Relaxed point defects in In4Se5S (P1)

Each is one defect in a periodic cell, named by the atoms that it adds and removes. Nearby atoms may have rearranged, and its site needn't be the most stable one. Unless it was free, the lattice is the bulk crystal's, which may come from another functional.

One S vacancy (In20S4Se25, charge +2), relaxed in r2SCAN:
49
Lattice="-9.4552 0.0193 6.6988 -8.3034 -6.1495 -6.7595 0.0372 -12.368 0.0155" pbc="T T T"
In -8.362 -9.202 -6.658
Se -9.451 -7.145 -5.697
In -6.987 -5.26 -3.707
In -9.669 -15.293 -3.468
In -9.352 -11.195 -3.452
In -12.74 -17.53 -3.376
In -6.004 -9.479 -3.353
Se -11.025 -13.165 -2.867
Se -3.387 -13.454 -2.751
Se -10.613 -9.014 -2.699
Se -14.1 -15.366 -2.602
Se -7.119 -15.275 -2.626
S -13.972 -11.383 -2.563
Se -3.549 -8.982 -2.622
S -10.49 -5.03 -2.597
S -7.142 -11.436 -2.511
Se -7.49 -7.434 -2.511
In -10.804 -13.226 -0.303
In -3.359 -13.362 -0.078
In -10.721 -9.101 -0.061
In -17.573 -13.347 -0.031
In -3.636 -9.194 0.004
In -14.078 -7.253 -0.009
In -7.372 -3.029 0.031
In -14.265 -15.362 0.058
In -6.991 -7.23 0.092
Se -15.712 -5.21 0.526
Se -11.686 -15.549 0.603
Se -12.178 -11.196 0.638
Se -4.811 -3.147 0.633
Se -4.894 -11.381 0.743
Se -15.305 -9.462 0.739
Se -8.214 -9.483 0.702
Se -1.105 -9.432 0.697
Se -1.403 -5.207 0.691
Se -8.548 -5.235 0.821
Se -4.631 -7.055 0.91
Se -11.763 -7.015 0.943
Se -8.635 -13.386 1.119
Se -15.327 -13.337 1.114
In -10.676 -14.461 2.814
In -11.768 -11.1 3.25
In -8.281 -9.498 3.346
In -4.804 -3.171 3.289
In -7.921 -5.364 3.385
S -9.538 -11.417 4.128
Se -9.536 -7.278 4.11
Se -6.034 -0.98 4.104
Se -8.906 -3.079 4.268

One S vacancy (In20S4Se25, charge -2), relaxed in r2SCAN:
49
Lattice="-9.4552 0.0193 6.6988 -8.3034 -6.1495 -6.7595 0.0372 -12.368 0.0155" pbc="T T T"
Se -9.446 -7.146 -5.749
In -12.846 -17.423 -3.408
In -9.479 -15.496 -3.4
In -9.322 -11.317 -3.39
In -6.096 -9.323 -3.365
In -5.314 -5.398 -3.358
Se -6.993 -15.422 -2.719
Se -10.84 -13.34 -2.65
Se -10.595 -9.1 -2.701
Se -3.558 -8.992 -2.671
Se -7.471 -7.249 -2.658
Se -3.727 -13.254 -2.634
S -7.052 -11.41 -2.603
S -14.082 -11.313 -2.615
S -10.635 -5.103 -2.581
In -7.225 -2.971 -0.167
In -17.611 -13.321 -0.066
In -3.376 -13.297 -0.083
In -10.775 -9.184 -0.072
In -7.059 -7.186 -0.106
In -14.172 -7.124 -0.11
In -14.277 -15.435 -0.032
In -10.618 -13.468 0.018
In -3.643 -9.122 -0.046
Se -15.717 -5.167 0.561
Se -4.691 -3.163 0.603
Se -12.058 -11.335 0.701
Se -4.913 -11.298 0.734
Se -15.299 -9.384 0.692
Se -8.265 -9.414 0.705
Se -1.138 -9.387 0.705
Se -1.349 -5.157 0.728
Se -8.481 -5.135 0.741
Se -11.844 -15.592 0.845
Se -11.809 -7.052 0.815
Se -15.291 -13.285 0.876
Se -8.257 -13.302 0.912
Se -4.733 -7.046 0.89
In -4.785 -3.163 3.24
In -11.742 -11.229 3.333
In -8.363 -9.303 3.328
In -8.053 -5.016 3.355
In -12.079 -3.569 3.76
Se -9.232 -2.819 4.042
Se -6.066 -0.977 4.001
Se -5.849 -9.09 4.071
Se -9.596 -7.066 4.064
S -9.521 -11.188 4.278
In -9.47 -2.971 6.604

One S vacancy (In20S4Se25, charge +1, atomic moments summing to 0.7 μB), loosely relaxed in r2SCAN:
49
Lattice="-9.4552 0.0193 6.6988 -8.3034 -6.1495 -6.7595 0.0372 -12.368 0.0155" pbc="T T T"
In -8.293 -9.222 -6.637
Se -9.489 -7.185 -5.718
In -7.824 -5.373 -3.999
In -12.744 -17.545 -3.41
In -9.652 -15.132 -3.368
In -9.305 -11.192 -3.412
In -6.014 -9.453 -3.284
Se -3.415 -13.456 -2.785
Se -11.085 -13.077 -2.817
Se -10.6 -9.024 -2.699
S -10.46 -4.981 -2.68
Se -14.066 -15.371 -2.64
Se -7.163 -15.33 -2.615
S -7.067 -11.531 -2.593
Se -3.532 -8.959 -2.605
S -13.991 -11.39 -2.537
Se -7.473 -7.502 -2.429
In -10.802 -13.186 -0.256
In -3.41 -13.406 -0.128
In -17.515 -13.343 -0.012
In -3.602 -9.179 0.015
In -10.675 -9.078 -0.05
In -14.061 -7.187 -0.011
In -7.385 -3.001 -0.03
In -14.232 -15.437 0.052
In -6.962 -7.238 0.097
Se -15.667 -5.211 0.455
Se -11.643 -15.512 0.633
Se -4.816 -3.194 0.607
Se -4.875 -11.379 0.71
Se -12.174 -11.148 0.65
Se -1.354 -5.211 0.717
Se -8.197 -9.497 0.76
Se -15.259 -9.416 0.792
Se -1.092 -9.38 0.786
Se -8.517 -5.231 0.831
Se -4.603 -7.059 0.946
Se -11.721 -6.983 0.904
Se -15.229 -13.329 1.028
Se -8.612 -13.355 1.133
In -10.618 -14.382 2.846
In -11.798 -11.085 3.263
In -4.777 -3.22 3.26
In -8.264 -9.56 3.396
In -7.928 -5.385 3.379
Se -9.517 -7.314 4.134
Se -5.984 -1.026 4.068
S -9.591 -11.447 4.18
Se -8.874 -3.087 4.285

One S vacancy (In20S4Se25, charge -1, atomic moments summing to 0.7 μB), relaxed in r2SCAN:
49
Lattice="-9.4552 0.0193 6.6988 -8.3034 -6.1495 -6.7595 0.0372 -12.368 0.0155" pbc="T T T"
Se -9.439 -7.121 -5.736
In -12.864 -17.429 -3.42
In -9.503 -15.524 -3.419
In -9.329 -11.317 -3.394
In -6.059 -9.32 -3.412
In -5.362 -5.169 -3.301
Se -7.01 -15.347 -2.696
Se -10.586 -9.092 -2.693
Se -3.528 -9.054 -2.678
Se -7.277 -7.131 -2.674
Se -10.827 -13.346 -2.649
Se -3.712 -13.309 -2.625
S -14.153 -11.257 -2.578
S -7.075 -11.336 -2.556
S -10.656 -5.123 -2.58
In -14.273 -15.401 -0.061
In -17.609 -13.337 -0.062
In -10.757 -9.197 -0.067
In -14.144 -7.152 -0.09
In -7.019 -7.18 -0.076
In -7.214 -2.967 -0.123
In -0.077 -3.001 -0.064
In -10.564 -13.427 0.001
In -3.377 -13.314 -0.048
In -3.633 -9.14 -0.046
Se -15.332 -9.402 0.642
Se -4.682 -3.183 0.628
Se -11.797 -15.608 0.729
Se -12.048 -11.35 0.712
Se -4.922 -11.316 0.722
Se -8.238 -9.414 0.675
Se -1.122 -9.418 0.694
Se -15.617 -5.159 0.712
Se -1.366 -5.186 0.738
Se -8.486 -5.141 0.719
Se -11.79 -7.073 0.84
Se -15.295 -13.292 0.912
Se -4.696 -7.066 0.925
Se -8.233 -13.299 0.964
In -11.695 -11.276 3.337
In -8.372 -9.318 3.303
In -8.106 -5.044 3.338
In -4.786 -3.146 3.263
In -12.197 -3.484 3.464
Se -9.503 -2.943 4.035
Se -6.094 -0.976 4.03
Se -5.862 -9.095 4.061
Se -9.609 -7.104 4.069
S -9.465 -11.242 4.255

One Se vacancy (In20S5Se24, charge +2), relaxed in r2SCAN:
49
Lattice="-9.4552 0.0193 6.6988 -8.3034 -6.1495 -6.7595 0.0372 -12.368 0.0155" pbc="T T T"
Se -9.374 -7.077 -5.752
In -9.303 -11.152 -3.452
In -5.768 -5.186 -3.484
In -12.812 -17.446 -3.377
In -9.526 -15.537 -3.408
In -5.997 -9.357 -3.432
In -13.118 -9.272 -3.336
Se -10.828 -13.256 -2.837
Se -6.967 -15.263 -2.678
Se -10.598 -8.988 -2.666
Se -7.308 -7.17 -2.669
Se -3.729 -13.293 -2.618
Se -3.501 -9.058 -2.633
S -14.15 -11.291 -2.52
S -7.103 -11.298 -2.504
S -3.587 -5.06 -2.477
S -10.648 -5.055 -2.409
In -11.475 -13.22 -0.374
In -6.689 -3.676 -0.272
In -14.394 -15.472 -0.075
In -10.704 -9.04 -0.053
In -7.019 -7.351 -0.051
In -17.601 -13.321 -0.04
In -3.318 -13.258 -0.018
In -3.633 -9.142 -0.008
In -14.07 -7.211 -0.05
Se -11.784 -15.552 0.641
Se -15.318 -9.437 0.629
Se -8.247 -9.542 0.697
Se -1.113 -9.415 0.725
Se -15.697 -5.255 0.65
Se -8.483 -5.203 0.721
Se -1.353 -5.149 0.693
Se -4.915 -11.338 0.771
Se -12.178 -11.097 0.793
Se -4.462 -3.177 0.8
Se -4.726 -7.065 0.942
Se -15.297 -13.373 1.012
Se -11.78 -7.009 1.001
In -8.357 -9.338 3.331
In -11.942 -3.09 3.304
In -11.658 -11.241 3.417
In -8.098 -5.134 3.381
Se -9.396 -2.895 3.968
Se -5.841 -9.103 4.087
Se -9.625 -7.142 4.089
Se -6.1 -0.941 4.087
S -9.404 -11.322 4.224
In -9.506 -2.95 6.616

One Se vacancy (In20S5Se24, charge -2), relaxed in r2SCAN:
49
Lattice="-9.4552 0.0193 6.6988 -8.3034 -6.1495 -6.7595 0.0372 -12.368 0.0155" pbc="T T T"
Se -9.35 -7.053 -5.867
In -12.855 -17.484 -3.425
In -9.548 -15.428 -3.377
In -9.384 -11.356 -3.393
In -6.053 -9.338 -3.432
In -5.871 -5.084 -3.393
Se -7.061 -15.303 -2.666
Se -10.583 -9.108 -2.662
Se -3.704 -13.365 -2.615
S -7.101 -11.332 -2.576
Se -3.554 -9.088 -2.639
Se -7.329 -7.173 -2.65
S -10.646 -5.101 -2.612
Se -10.795 -13.322 -2.506
S -14.209 -11.221 -2.499
S -3.634 -5.13 -2.475
In -17.615 -13.361 -0.067
In -14.089 -7.174 -0.08
In -14.218 -15.402 -0.049
In -3.357 -13.466 0.007
In -10.817 -9.177 -0.019
In -3.659 -9.212 -0.022
In -7.052 -7.191 -0.014
In -7.273 -2.453 0.147
In -10.029 -13.157 0.392
Se -15.328 -9.403 0.63
Se -11.746 -15.536 0.663
Se -4.919 -11.433 0.715
Se -12.237 -11.2 0.706
Se -8.272 -9.483 0.663
Se -1.146 -9.418 0.72
Se -15.631 -5.183 0.655
Se -1.362 -5.194 0.714
Se -8.43 -5.127 0.691
Se -4.544 -3.323 0.662
Se -15.273 -13.278 0.838
Se -11.738 -6.958 0.784
Se -4.746 -7.189 1.022
In -11.751 -11.269 3.244
In -8.093 -5.151 3.247
In -11.998 -3.205 3.216
In -4.75 -3.203 3.233
In -8.38 -9.383 3.291
Se -9.464 -2.981 3.986
Se -6.067 -1.02 4.036
Se -5.876 -9.166 4.061
Se -9.609 -7.172 4.062
S -9.518 -11.316 4.176
In -9.529 -3 6.622

One Se vacancy (In20S5Se24, charge +1, atomic moments summing to 0.7 μB), loosely relaxed in r2SCAN:
49
Lattice="-9.4552 0.0193 6.6988 -8.3034 -6.1495 -6.7595 0.0372 -12.368 0.0155" pbc="T T T"
Se -9.274 -7.018 -5.751
In -6.095 -5.276 -3.62
In -12.77 -17.495 -3.364
In -9.288 -11.279 -3.356
In -5.954 -9.44 -3.411
In -9.566 -15.422 -3.291
In -13.014 -9.277 -3.298
Se -10.883 -13.243 -2.816
Se -6.979 -15.35 -2.709
Se -7.422 -7.339 -2.694
Se -10.525 -9.057 -2.57
Se -3.486 -9.025 -2.582
Se -3.731 -13.257 -2.535
S -7.035 -11.397 -2.51
S -14.179 -11.243 -2.458
S -10.586 -5.095 -2.479
S -4.02 -4.989 -2.295
In -12.67 -12.975 -0.692
In -5.95 -4.112 -0.541
In -17.553 -13.283 -0.071
In -7.1 -7.377 -0.068
In -14.03 -7.287 -0.056
In -14.296 -15.728 -0.004
In -3.237 -13.108 0.029
In -3.549 -8.993 0.043
In -10.685 -9.02 0.054
Se -15.803 -5.387 0.514
Se -15.317 -9.47 0.634
Se -8.203 -5.042 0.59
Se -11.833 -15.375 0.728
Se -8.22 -9.577 0.737
Se -1.277 -5.146 0.738
Se -15.154 -13.435 0.821
Se -4.851 -11.203 0.789
Se -1.053 -9.347 0.778
Se -11.704 -6.808 0.793
Se -12.181 -10.92 0.94
Se -4.811 -6.957 0.918
Se -4.16 -3.062 0.913
In -8.091 -5.104 3.248
In -12.119 -3.136 3.309
In -8.327 -9.366 3.361
In -11.623 -11.234 3.452
Se -9.568 -7.138 4.044
Se -9.535 -2.988 3.977
Se -5.82 -9.187 4.148
Se -6.085 -0.992 4.067
S -9.383 -11.315 4.31
In -9.502 -2.944 6.621

One Se vacancy (In20S5Se24, charge -1, atomic moments summing to 0.7 μB), relaxed in r2SCAN:
49
Lattice="-9.4552 0.0193 6.6988 -8.3034 -6.1495 -6.7595 0.0372 -12.368 0.0155" pbc="T T T"
Se -9.405 -7.105 -5.827
In -12.852 -17.456 -3.412
In -9.552 -15.458 -3.428
In -9.375 -11.312 -3.42
In -6.04 -9.329 -3.429
In -5.832 -5.07 -3.364
Se -7.068 -15.268 -2.652
Se -10.624 -9.088 -2.694
Se -3.527 -9.114 -2.668
Se -3.703 -13.354 -2.624
Se -10.798 -13.319 -2.565
Se -7.308 -7.149 -2.647
S -10.65 -5.085 -2.566
S -7.121 -11.298 -2.544
S -14.211 -11.238 -2.492
S -3.599 -5.104 -2.454
In -14.219 -15.341 -0.055
In -17.628 -13.359 -0.072
In -10.773 -9.206 -0.055
In -14.096 -7.15 -0.056
In -3.402 -13.44 0
In -3.647 -9.194 -0.041
In -7.012 -7.185 -0.018
In -10.046 -13.364 0.145
In -7.464 -2.624 0.06
Se -15.311 -9.399 0.637
Se -11.729 -15.564 0.669
Se -11.981 -11.386 0.696
Se -4.918 -11.391 0.727
Se -8.233 -9.463 0.664
Se -1.132 -9.441 0.694
Se -8.479 -5.161 0.712
Se -1.386 -5.186 0.705
Se -15.604 -5.134 0.694
Se -4.804 -3.195 0.673
Se -15.298 -13.248 0.873
Se -11.755 -7.063 0.864
Se -4.691 -7.135 0.979
In -11.96 -3.179 3.243
In -11.685 -11.293 3.286
In -8.363 -9.371 3.297
In -8.106 -5.153 3.287
In -4.821 -3.17 3.277
Se -9.429 -2.951 3.994
Se -5.859 -9.12 4.061
Se -9.625 -7.171 4.062
Se -6.091 -0.971 4.07
S -9.461 -11.307 4.227
In -9.52 -3.01 6.629

One In vacancy (In19S5Se25, charge -3), loosely relaxed in r2SCAN:
49
Lattice="-9.4552 0.0193 6.6988 -8.3034 -6.1495 -6.7595 0.0372 -12.368 0.0155" pbc="T T T"
Se -9.416 -7.097 -5.802
In -9.674 -15.375 -3.374
In -6.042 -9.352 -3.435
In -5.831 -5.093 -3.382
In -9.435 -11.384 -3.335
Se -10.656 -9.102 -2.667
Se -3.543 -9.116 -2.664
S -10.697 -5.131 -2.716
Se -7.109 -15.312 -2.647
Se -3.697 -13.325 -2.622
Se -7.304 -7.156 -2.638
Se -10.84 -13.314 -2.489
S -7.154 -11.265 -2.5
S -3.621 -5.06 -2.431
In -17.619 -13.356 -0.072
In -14.008 -7.126 -0.061
In -14.143 -15.369 0.006
In -3.399 -13.418 -0.021
In -10.838 -9.281 -0.017
In -3.619 -9.249 -0.038
In -6.997 -7.229 -0.008
In -0.076 -3.032 -0.044
In -7.141 -2.883 -0.007
Se -15.312 -9.365 0.647
Se -8.458 -5.155 0.647
Se -4.552 -3.347 0.634
Se -11.694 -15.431 0.655
Se -11.924 -11.452 0.661
Se -4.977 -11.405 0.674
Se -8.247 -9.448 0.673
Se -1.1 -9.429 0.731
Se -15.592 -5.149 0.706
Se -1.343 -5.196 0.753
Se -15.294 -13.266 0.862
Se -11.674 -7.055 0.884
Se -4.685 -7.188 0.998
Se -7.928 -13.378 1.304
In -11.676 -11.288 3.171
In -12 -3.162 3.155
In -4.844 -3.122 3.233
In -4.637 -11.319 3.302
In -8.384 -9.342 3.289
In -8.171 -5.043 3.253
Se -9.497 -2.904 4.037
Se -5.891 -9.141 4.098
Se -9.621 -7.113 4.057
Se -6.171 -0.97 4.087
S -5.954 -5.055 4.184
S -9.542 -11.179 4.328

One In vacancy (In19S5Se25, charge -2, atomic moments summing to 0.6 μB), loosely relaxed in r2SCAN:
49
Lattice="-9.4552 0.0193 6.6988 -8.3034 -6.1495 -6.7595 0.0372 -12.368 0.0155" pbc="T T T"
Se -9.419 -7.142 -5.764
In -12.859 -17.417 -3.414
In -9.654 -15.352 -3.382
In -6.018 -9.337 -3.44
In -5.813 -5.11 -3.41
In -9.384 -11.383 -3.341
Se -7.074 -15.294 -2.693
Se -10.629 -9.117 -2.654
Se -3.514 -9.132 -2.686
Se -7.309 -7.15 -2.653
Se -3.7 -13.332 -2.616
S -10.638 -5.087 -2.629
S -7.109 -11.257 -2.507
Se -10.736 -13.299 -2.377
S -3.63 -5.065 -2.407
In -17.637 -13.365 -0.08
In -3.623 -9.201 -0.07
In -14.095 -7.136 -0.059
In -7.219 -2.956 -0.097
In -14.132 -15.324 -0.008
In -3.382 -13.38 -0.026
In -10.847 -9.325 -0.007
In -6.994 -7.208 -0.023
In -0.092 -3.066 -0.042
Se -15.317 -9.389 0.627
Se -11.691 -15.465 0.665
Se -11.743 -11.59 0.678
Se -4.932 -11.376 0.721
Se -8.252 -9.401 0.686
Se -1.129 -9.432 0.719
Se -8.495 -5.156 0.679
Se -15.614 -5.13 0.674
Se -4.701 -3.225 0.687
Se -11.748 -7.096 0.834
Se -1.378 -5.213 0.757
Se -15.333 -13.285 0.926
Se -8.304 -13.297 0.944
Se -4.684 -7.16 0.992
In -11.637 -11.325 3.199
In -12.001 -3.179 3.166
In -8.363 -9.341 3.306
In -8.162 -5.061 3.298
In -4.809 -3.149 3.323
Se -9.489 -2.919 4.043
Se -5.861 -9.104 4.091
Se -9.631 -7.124 4.051
Se -6.112 -0.947 4.05
S -5.938 -5.085 4.224
S -9.497 -11.193 4.347

One interstitial S atom (In20S6Se25, charge -2), loosely relaxed in r2SCAN:
51
Lattice="-9.4552 0.0193 6.6988 -8.3034 -6.1495 -6.7595 0.0372 -12.368 0.0155" pbc="T T T"
In -9.153 -11.256 -3.457
In -9.535 -15.541 -3.438
In -5.996 -9.08 -3.427
In -13.153 -9.392 -3.276
Se -3.73 -13.244 -2.925
Se -10.717 -13.239 -2.811
Se -10.572 -9.103 -2.813
Se -3.486 -8.936 -2.674
Se -7.087 -6.805 -2.572
S -10.649 -5.146 -2.608
In -5.411 -4.747 -2.607
Se -7.121 -15.13 -2.426
S -14.212 -11.378 -2.382
S -7.026 -11.001 -2.377
S -3.266 -4.091 -1.499
In -3.506 -1.586 -0.389
In -10.564 -13.134 -0.18
In -10.695 -9.099 -0.192
In -17.521 -13.497 -0.066
In -3.657 -9.349 -0.068
In -6.959 -7.151 0.045
In -14.263 -7.057 -0.03
Se -16.148 -17.769 0.109
In -14.406 -15.828 0.073
In -7.553 -2.882 0.177
Se -11.551 -15.395 0.365
Se -12.146 -11.177 0.512
Se -4.803 -11.585 0.6
Se -1.118 -9.519 0.7
Se -15.326 -9.411 0.686
Se -8.203 -9.384 0.654
Se -1.186 -5.292 0.735
Se -11.832 -7.092 0.778
Se -8.605 -5.236 0.803
Se -1.336 -1.155 0.845
Se -15.203 -13.525 0.871
Se -4.602 -7.208 0.945
Se -5.112 -3.309 0.918
Se -8.345 -13.032 1.024
S -13.525 -4.83 2.083
In -11.879 -3.097 3.008
In -11.774 -11.129 3.127
In -4.537 -11.41 3.209
In -8.272 -9.397 3.298
In -8.107 -5.171 3.393
Se -9.31 -2.912 3.938
S -9.597 -11.239 4.123
Se -5.789 -9.246 4.099
Se -9.6 -7.218 4.083
Se -6.055 -1.036 4.051
In -9.494 -3.052 6.549

One interstitial S atom (In20S6Se25, charge -1, atomic moments summing to 0.7 μB), relaxed in r2SCAN:
51
Lattice="-9.4552 0.0193 6.6988 -8.3034 -6.1495 -6.7595 0.0372 -12.368 0.0155" pbc="T T T"
In -9.563 -15.506 -3.41
In -9.175 -11.23 -3.439
In -5.962 -9.108 -3.432
In -13.138 -9.402 -3.304
Se -3.73 -13.265 -2.917
Se -10.745 -13.214 -2.761
Se -10.581 -9.069 -2.787
Se -3.447 -8.971 -2.669
Se -7.132 -6.869 -2.562
S -10.665 -5.113 -2.559
In -5.528 -4.778 -2.58
Se -7.139 -15.103 -2.411
S -14.219 -11.345 -2.356
S -7.019 -11.028 -2.405
S -3.304 -4.218 -1.613
In -3.489 -1.561 -0.385
In -10.7 -9.086 -0.161
In -14.284 -15.595 -0.093
In -17.566 -13.48 -0.068
In -10.55 -13.153 -0.141
In -3.647 -9.355 -0.064
In -14.213 -7.123 -0.137
In -6.953 -7.191 0.054
Se -15.977 -17.653 0.204
In -7.498 -2.894 0.187
Se -11.579 -15.45 0.384
Se -4.807 -11.594 0.587
Se -12.09 -11.185 0.616
Se -1.115 -9.516 0.733
Se -15.323 -9.395 0.666
Se -8.212 -9.416 0.652
Se -11.837 -7.052 0.772
Se -1.238 -5.281 0.752
Se -8.563 -5.242 0.806
Se -1.289 -1.125 0.794
Se -15.243 -13.443 0.875
Se -4.59 -7.208 0.929
Se -5.032 -3.341 0.877
Se -8.361 -13.104 1.11
S -13.821 -4.827 1.999
In -11.934 -3.13 2.994
In -4.513 -11.424 3.185
In -11.698 -11.178 3.232
In -8.285 -9.375 3.287
In -8.108 -5.172 3.401
Se -9.36 -2.938 3.935
Se -5.77 -9.208 3.988
Se -6.082 -1.034 3.987
Se -9.616 -7.215 4.08
S -9.496 -11.254 4.209
In -9.505 -3.084 6.543

One interstitial Se atom (In20S5Se26, charge -2), loosely relaxed in r2SCAN:
51
Lattice="-9.4552 0.0193 6.6988 -8.3034 -6.1495 -6.7595 0.0372 -12.368 0.0155" pbc="T T T"
In -9.636 -11.152 -3.668
In -9.352 -15.519 -3.495
In -6.057 -9.362 -3.437
In -5.735 -5.174 -3.392
In -12.565 -17.219 -3.031
S -7.383 -11.296 -2.923
Se -10.836 -13.369 -2.832
Se -10.67 -8.949 -2.695
Se -7.292 -7.181 -2.676
S -3.427 -5.255 -2.683
Se -6.919 -15.381 -2.639
Se -3.565 -9.354 -2.609
Se -14.195 -15.135 -2.538
S -14.146 -11.206 -2.316
S -10.329 -5.016 -2.293
Se -6.008 -12.83 -0.793
In -10.706 -13.432 -0.21
In -3.701 -13.59 -0.123
In -17.612 -13.252 -0.096
In -10.682 -9.191 -0.078
In -0.167 -2.979 -0.073
In -6.991 -7.171 -0.043
In -14.075 -7.149 -0.02
In -14.444 -15.307 0.056
In -3.578 -9.157 0.054
In -7.116 -2.699 0.052
Se -11.895 -15.721 0.432
Se -1.544 -5.173 0.479
Se -12.073 -11.312 0.616
Se -8.153 -9.469 0.631
Se -1.013 -9.382 0.637
Se -15.401 -9.329 0.631
Se -4.605 -6.948 0.719
Se -15.682 -5.203 0.696
Se -8.399 -5.122 0.748
Se -1.379 -0.952 0.821
Se -4.717 -3.535 0.909
Se -11.758 -7.17 1.013
Se -15.397 -13.221 1.103
Se -4.648 -11.127 1.238
Se -8.769 -13.552 1.353
In -11.73 -3.323 3.04
In -11.591 -11.432 3.222
In -8.291 -9.39 3.272
In -7.968 -5.201 3.32
In -4.896 -3.068 3.434
Se -12.91 -13.559 3.788
Se -9.553 -7.177 4.031
Se -9.313 -3.053 4.039
Se -5.988 -0.771 4.142
S -9.415 -11.272 4.253

One interstitial Se atom (In20S5Se26, charge -1, atomic moments summing to 0.7 μB), loosely relaxed in r2SCAN:
51
Lattice="-9.4552 0.0193 6.6988 -8.3034 -6.1495 -6.7595 0.0372 -12.368 0.0155" pbc="T T T"
In -9.631 -11.162 -3.65
In -9.445 -15.469 -3.468
In -6.079 -9.332 -3.444
In -5.752 -5.097 -3.343
In -12.685 -17.314 -3.039
Se -10.887 -13.334 -2.79
S -7.39 -11.262 -2.834
Se -10.66 -8.939 -2.705
Se -7.294 -7.132 -2.66
Se -6.977 -15.269 -2.596
Se -3.573 -9.317 -2.63
S -3.456 -5.207 -2.615
S -10.407 -5.046 -2.392
S -14.149 -11.223 -2.337
Se -5.84 -12.685 -0.792
In -3.556 -13.704 -0.206
In -10.672 -13.397 -0.169
In -17.635 -13.306 -0.085
In -10.692 -9.165 -0.082
In -0.118 -3.04 -0.1
In -14.394 -15.285 0.035
In -3.61 -9.19 0.004
In -6.995 -7.155 -0.033
In -14.11 -7.142 0.034
In -7.136 -2.728 0.055
Se -11.84 -15.714 0.413
Se -1.534 -5.193 0.499
Se -12.071 -11.299 0.628
Se -15.365 -9.373 0.637
Se -8.16 -9.448 0.629
Se -1.06 -9.424 0.664
Se -15.672 -5.144 0.749
Se -8.418 -5.109 0.741
Se -4.617 -7.015 0.792
Se -1.3 -1.003 0.811
Se -4.742 -3.527 0.873
Se -11.769 -7.138 0.996
Se -15.408 -13.233 1.096
Se -4.636 -11.252 1.164
Se -8.646 -13.446 1.295
In -11.698 -3.37 3.018
In -11.608 -11.411 3.231
In -8.311 -9.388 3.268
In -7.98 -5.214 3.319
In -4.88 -3.087 3.431
Se -12.889 -13.596 3.752
Se -9.565 -7.187 4.044
Se -9.29 -3.036 4.005
S -9.427 -11.279 4.245
Se -5.884 -9.014 4.183
Se -6.056 -0.836 4.181

One interstitial In atom (In21S5Se25, charge +3), loosely relaxed in r2SCAN:
51
Lattice="-9.4552 0.0193 6.6988 -8.3034 -6.1495 -6.7595 0.0372 -12.368 0.0155" pbc="T T T"
Se -9.465 -7.125 -5.615
In -6.023 -9.368 -3.456
In -5.957 -5.093 -3.474
In -12.832 -17.483 -3.378
In -9.574 -15.503 -3.428
In -13.128 -9.341 -3.263
In -9.345 -11.288 -3.217
Se -7.035 -15.233 -2.679
Se -10.874 -13.323 -2.666
Se -3.516 -9.061 -2.7
Se -7.328 -7.172 -2.683
S -3.557 -5.133 -2.661
Se -3.752 -13.314 -2.63
Se -10.605 -9.059 -2.649
S -7.056 -11.333 -2.514
S -10.637 -5.099 -2.495
In -3.607 -5.206 -0.173
In -14.248 -15.344 -0.087
In -17.536 -13.476 -0.132
In -3.31 -13.224 -0.056
In -3.585 -9.291 -0.116
In -7.181 -7.215 -0.076
In -7.38 -3.015 -0.102
In -10.571 -13.365 -0.027
In -10.735 -9.193 -0.01
In -14.039 -7.167 -0.033
Se -15.292 -9.413 0.615
Se -15.61 -5.156 0.63
Se -11.745 -15.644 0.659
Se -12.097 -11.343 0.685
Se -4.955 -11.341 0.744
Se -8.194 -9.493 0.676
Se -1.119 -9.468 0.704
Se -8.585 -5.183 0.734
Se -1.158 -5.149 0.781
Se -4.791 -3.059 0.755
Se -15.302 -13.312 0.988
Se -8.25 -13.285 0.961
Se -4.766 -7.194 1.006
Se -11.739 -7.098 0.98
In -11.864 -2.993 3.235
In -11.67 -11.255 3.274
In -8.351 -9.394 3.315
In -8.132 -5.144 3.354
Se -5.839 -9.128 4.042
Se -9.376 -2.882 4.009
Se -9.652 -7.179 4.058
Se -6.102 -0.988 4.1
S -9.476 -11.311 4.25
S -5.866 -5.244 4.155
In -9.43 -2.796 6.608

One interstitial In atom (In21S5Se25, charge +1), relaxed in r2SCAN:
51
Lattice="-9.4552 0.0193 6.6988 -8.3034 -6.1495 -6.7595 0.0372 -12.368 0.0155" pbc="T T T"
Se -9.347 -7.212 -5.722
In -9.669 -11.188 -3.613
In -5.951 -9.175 -3.57
In -9.562 -15.56 -3.46
In -5.684 -5.111 -3.407
In -12.805 -17.396 -3.227
Se -10.86 -13.347 -2.723
Se -3.494 -9.165 -2.671
Se -10.746 -8.984 -2.696
Se -7.252 -7.077 -2.678
Se -7.075 -15.369 -2.61
Se -3.516 -13.392 -2.611
S -7.506 -10.774 -2.552
S -14.169 -11.271 -2.49
S -10.599 -5.097 -2.389
S -3.491 -5.082 -2.441
In -6.333 -12.704 -1.272
In -10.593 -13.4 -0.098
In -10.741 -9.185 -0.072
In -6.961 -7.291 -0.06
In -14.083 -7.15 -0.078
In -14.284 -15.32 -0.024
In -3.311 -13.467 0.047
In -17.585 -13.389 -0.034
In -3.558 -9.154 -0.042
In -7.242 -3.239 0.008
Se -11.749 -15.654 0.61
Se -15.252 -9.452 0.557
Se -1.426 -5.228 0.558
Se -12.033 -11.361 0.697
Se -8.224 -9.49 0.692
Se -1.062 -9.498 0.688
Se -15.598 -5.142 0.705
Se -4.707 -3.285 0.747
Se -8.541 -5.338 0.769
Se -8.252 -13.413 0.906
Se -4.695 -11.348 0.897
Se -11.788 -7.125 0.965
Se -4.667 -7.13 0.97
Se -15.323 -13.28 1.068
In -11.807 -3.203 3.22
In -11.564 -11.305 3.293
In -8.323 -9.354 3.322
In -8.092 -5.21 3.378
In -4.95 -3.083 3.357
Se -9.304 -2.939 3.977
Se -5.836 -9.034 4.117
Se -9.632 -7.195 4.11
Se -6.177 -0.869 4.083
S -9.375 -11.303 4.271
In -9.478 -3.049 6.593
